Relaxed surfaces of Nb3Pd7Te2 (Immm)

Miller indices refer to the conventional cell with roughly a = 3.9 Å, b = 4.0 Å, c = 29.9 Å. A slab's termination, or an adsorbate's site, needn't be the most stable one. Unless it was free, the lattice is the bulk crystal's, which may come from another functional.

A (001) slab (Nb3Pd7Te2), relaxed in RPBE:
12
Lattice="3.882 0 0 0 3.9897 0 0 0 26.8637" pbc="T T F"
Te 1.941 0 7.343
Pd 1.941 1.995 9.18
Nb 0 0 9.434
Pd 0 1.995 11.338
Pd 1.941 0 11.398
Pd 0 0 13.432
Nb 1.941 1.995 13.432
Pd 1.941 0 15.466
Pd 0 1.995 15.526
Nb 0 0 17.43
Pd 1.941 1.995 17.684
Te 1.941 0 19.521

A (001) slab with H added as an adsorbate (HNb6Pd14Te4), relaxed in RPBE with the first 18 atoms held:
25
Lattice="3.882 3.9897 0 -3.882 3.9897 0 0 0 26.8637" pbc="T T F"
Te -1.941 3.99 6.093
Te 1.941 3.99 6.093
Pd -1.941 1.995 7.93
Pd 1.941 1.995 7.93
Nb 0 0 8.184
Nb 0 3.99 8.184
Pd 0 1.995 10.088
Pd -1.941 3.99 10.148
Pd 1.941 3.99 10.148
Pd 0 5.985 10.088
Pd 0 0 12.182
Nb -1.941 1.995 12.182
Nb 1.941 1.995 12.182
Pd 0 3.99 12.182
Pd -1.941 3.99 14.216
Pd 1.941 3.99 14.216
Pd 0 1.995 14.276
Pd 0 5.985 14.276
Nb 0 4.05 16.208
Nb 0 7.92 16.208
H 0 1.995 16.545
Pd -1.939 5.985 16.482
Pd 1.939 5.985 16.482
Te -1.941 3.99 18.305
Te 1.941 3.99 18.305

A (001) slab with H added as an adsorbate (HNb6Pd14Te4), relaxed in RPBE with the first 18 atoms held:
25
Lattice="3.882 3.9897 0 -3.882 3.9897 0 0 0 26.8637" pbc="T T F"
Te -1.941 3.99 6.093
Te 1.941 3.99 6.093
Pd -1.941 1.995 7.93
Pd 1.941 1.995 7.93
Nb 0 0 8.184
Nb 0 3.99 8.184
Pd 0 1.995 10.088
Pd -1.941 3.99 10.148
Pd 1.941 3.99 10.148
Pd 0 5.985 10.088
Pd 0 0 12.182
Nb -1.941 1.995 12.182
Nb 1.941 1.995 12.182
Pd 0 3.99 12.182
Pd -1.941 3.99 14.216
Pd 1.941 3.99 14.216
Pd 0 1.995 14.276
Pd 0 5.985 14.276
Nb 0.001 4.228 16.27
Nb 0.001 7.741 16.27
Pd -1.544 1.995 16.576
Pd 1.548 1.995 16.574
H 0.023 5.985 17.021
Te -1.937 3.992 18.353
Te 1.945 3.987 18.353
